Relaxed surfaces of Zr2AlN (P63/mmc)

Miller indices refer to the conventional cell with roughly a = 3.3 Å, c = 14.4 Å. A slab's termination, or an adsorbate's site, needn't be the most stable one. Unless it was free, the lattice is the bulk crystal's, which may come from another functional.

A (0001) slab (2 Al, 2 N and 4 Zr atoms), relaxed in RPBE with the first 4 atoms held:
8
Lattice="3.2695 0 0 -1.6348 2.8315 0 0 0 27.1591" pbc="T T F"
Al 1.635 0.944 6.269
Zr 0 1.888 8.573
N 0 0 9.876
Zr 1.635 0.944 11.157
Al 0 1.888 13.482
Zr 1.635 0.944 15.841
N 0 0 17.109
Zr 0 1.888 18.363

A (0001) slab with O added as an adsorbate (8 Al, 8 N, 1 O and 16 Zr atoms), relaxed in RPBE with the first 16 atoms held:
33
Lattice="6.539 0 0 -3.2695 5.663 0 0 0 27.1591" pbc="T T F"
Al 1.635 0.944 6.269
Al 4.904 0.944 6.269
Al 0 3.775 6.269
Al 3.27 3.775 6.269
Zr 0 1.888 8.573
Zr 3.27 1.888 8.573
Zr -1.635 4.719 8.573
Zr 1.635 4.719 8.573
N 0 0 9.876
N 3.27 0 9.876
N -1.635 2.831 9.876
N 1.635 2.831 9.876
Zr 1.635 0.944 11.157
Zr 4.904 0.944 11.157
Zr 0 3.775 11.157
Zr 3.27 3.775 11.157
Al -0.012 1.894 13.49
Al 3.283 1.895 13.49
Al -1.634 4.704 13.49
Al 1.636 4.718 13.495
Zr 1.637 0.942 15.829
Zr 4.907 0.958 15.848
Zr -0.011 3.766 15.848
Zr 3.285 3.766 15.848
N 0.021 0.009 17.114
N 3.254 0.009 17.114
N -1.632 2.83 17.118
N 1.637 2.809 17.114
Zr 1.637 4.718 18.292
Zr 0.045 1.862 18.435
Zr 3.229 1.862 18.436
Zr -1.633 4.768 18.436
O 1.638 0.942 19.525

A (0001) slab with O added as an adsorbate (8 Al, 8 N, 1 O and 16 Zr atoms), relaxed in RPBE with the first 16 atoms held:
33
Lattice="6.539 0 0 -3.2695 5.663 0 0 0 27.1591" pbc="T T F"
Al 1.635 0.944 6.269
Al 4.904 0.944 6.269
Al 0 3.775 6.269
Al 3.27 3.775 6.269
Zr 0 1.888 8.573
Zr 3.27 1.888 8.573
Zr -1.635 4.719 8.573
Zr 1.635 4.719 8.573
N 0 0 9.876
N 3.27 0 9.876
N -1.635 2.831 9.876
N 1.635 2.831 9.876
Zr 1.635 0.944 11.157
Zr 4.904 0.944 11.157
Zr 0 3.775 11.157
Zr 3.27 3.775 11.157
Al -0.016 1.879 13.494
Al 3.285 1.879 13.494
Al -1.635 4.719 13.48
Al 1.635 4.737 13.494
Zr 1.635 0.937 15.832
Zr -0.006 3.779 15.832
Zr 3.275 3.779 15.832
Zr 4.904 0.944 15.905
N 1.635 2.831 16.987
N 3.276 0.004 17.119
N 6.533 0.004 17.119
N 4.904 2.824 17.119
Zr -1.635 4.719 18.297
Zr 0.073 1.93 18.448
Zr 3.197 1.93 18.448
Zr 1.635 4.635 18.448
O 1.635 2.831 19.588
